Relaxed crystal structures

Mg4VS5 (I4/m), relaxed in r2SCAN+rVV10:
{"group": "I4/m", "cell": {"a": 8.167, "c": 5.147}, "sites": [["V", "2a", 0, 0, 0], ["Mg", "8h", 0.2006, 0.3999, 0], ["S", "2b", 0, 0, 0.5], ["S", "8h", 0.2969, 0.0981, 0]]}

Mg3VS4 (P4/mmm), relaxed in r2SCAN+rVV10:
{"group": "P4/mmm", "cell": {"a": 3.639, "c": 10.334}, "sites": [["V", "1a", 0, 0, 0], ["Mg", "2h", 0.5, 0.5, 0.2479], ["Mg", "1b", 0, 0, 0.5], ["S", "1c", 0.5, 0.5, 0], ["S", "2g", 0, 0, 0.2469], ["S", "1d", 0.5, 0.5, 0.5]]}

Be4VS5 (P3m1), relaxed in r2SCAN+rVV10:
{"group": "P3m1", "cell": {"a": 3.45, "c": 14.341}, "sites": [["V", "1c", "2/3", "1/3", 0.0992], ["Be", "1a", 0, 0, 0.2816], ["Be", "1c", "2/3", "1/3", 0.4763], ["Be", "1b", "1/3", "2/3", 0.6713], ["Be", "1a", 0, 0, 0.8658], ["S", "1a", 0, 0, 0.0102], ["S", "1b", "1/3", "2/3", 0.2285], ["S", "1a", 0, 0, 0.4262], ["S", "1c", "2/3", "1/3", 0.6212], ["S", "1b", "1/3", "2/3", 0.8164]]}

V2SiS4 (Fd-3m), relaxed in r2SCAN+rVV10:
{"group": "Fd-3m", "origin": 2, "cell": {"a": 9.923}, "sites": [["Si", "8a", 0.125, 0.125, 0.125], ["V", "16d", 0.5, 0.5, 0.5], ["S", "32e", 0.2507, 0.2507, 0.2507]]}
